Crystal record: Ca2Sc2AlSe6 (C2/m)

Ca2Sc2AlSe6 was modelled from Ca2Sc3S6 (C2/m; itself a constructed crystal) by replacing S by Se, then replacing 33.3% of the Sc by Al in an ordered pattern.

Method
r2SCAN: meta-GGA DFT, gave the structure
HSE06: hybrid DFT, relaxed for itself
PBEsol: plane-wave DFT, relaxed for itself
PET-MAD-S 1.6: machine-learned potential, relaxed for itself

Computing times, on virtual CPUs of a shared AMD EPYC server
Method | k-points | One run
r2SCAN | 6×6×5 | 94 s on 1 CPU
PBEsol | 6×6×5 | 65 s on 1 CPU
r2SCAN+D3(BJ)-ATM | 6×6×5 | 79 s on 1 CPU
HSE06 | 6×6×5 | 63 s on 8 CPUs
PET-MAD-S 1.6 | n/a | under 1 s on 1 CPU
One run is the wall time to compute the 11-atom cell from scratch, at fixed geometry with those k-points, plus any analysis of its bands, orbitals and charges, which differs between methods.

HSE06 tends to make a metal's bands too wide and its moments too large, so a GGA is often nearer to measurement. The density of states is a broadened average over interpolated bands, and can be 20% or more from the value at the Fermi level itself.

Structure
data_Ca2Sc2AlSe6
_symmetry_space_group_name_H-M 'C2/m'
_symmetry_Int_Tables_number 12
_cell_length_a 6.803
_cell_length_b 11.741
_cell_length_c 7.037
_cell_angle_alpha 90
_cell_angle_beta 109.05
_cell_angle_gamma 90
loop_
_atom_site_label
_atom_site_fract_x
_atom_site_fract_y
_atom_site_fract_z
Se1 0.2428 0 0.2858
Se2 0.2618 0.3381 0.2761
Ca1 0 0.1692 0
Al1 0 0 0.5
Sc1 0 0.3318 0.5

Stability
At 0 K, PBEsol finds no imaginary vibration at the zone centre. Its r2SCAN energy of mixing from Ca2Sc3Se6 and Ca2Al3Se6 in the C2/m structure is +5 meV/atom.

Properties
Property | r2SCAN | HSE06 | PBEsol | PET-MAD-S 1.6
Formation energy (eV/atom) | −1.815 | −1.756 | −1.605 | −1.833
Volume per atom (Å³) | 24.15 | 24.19 | 23.36 | 24.20
Bulk modulus (GPa) | 51 | n/a | 51 | 50
Density of states within 0.4 eV of E_F (states/eV per atom) | 0.35 | 0.26 | 0.34 | n/a
Shear modulus (GPa) | 35 | n/a | 34 | 36
Debye temperature from elasticity (K) | 331 | n/a | 323 | 333

It has no band gap in r2SCAN, and the states at the Fermi level are mainly Sc d. It has none in HSE06 either.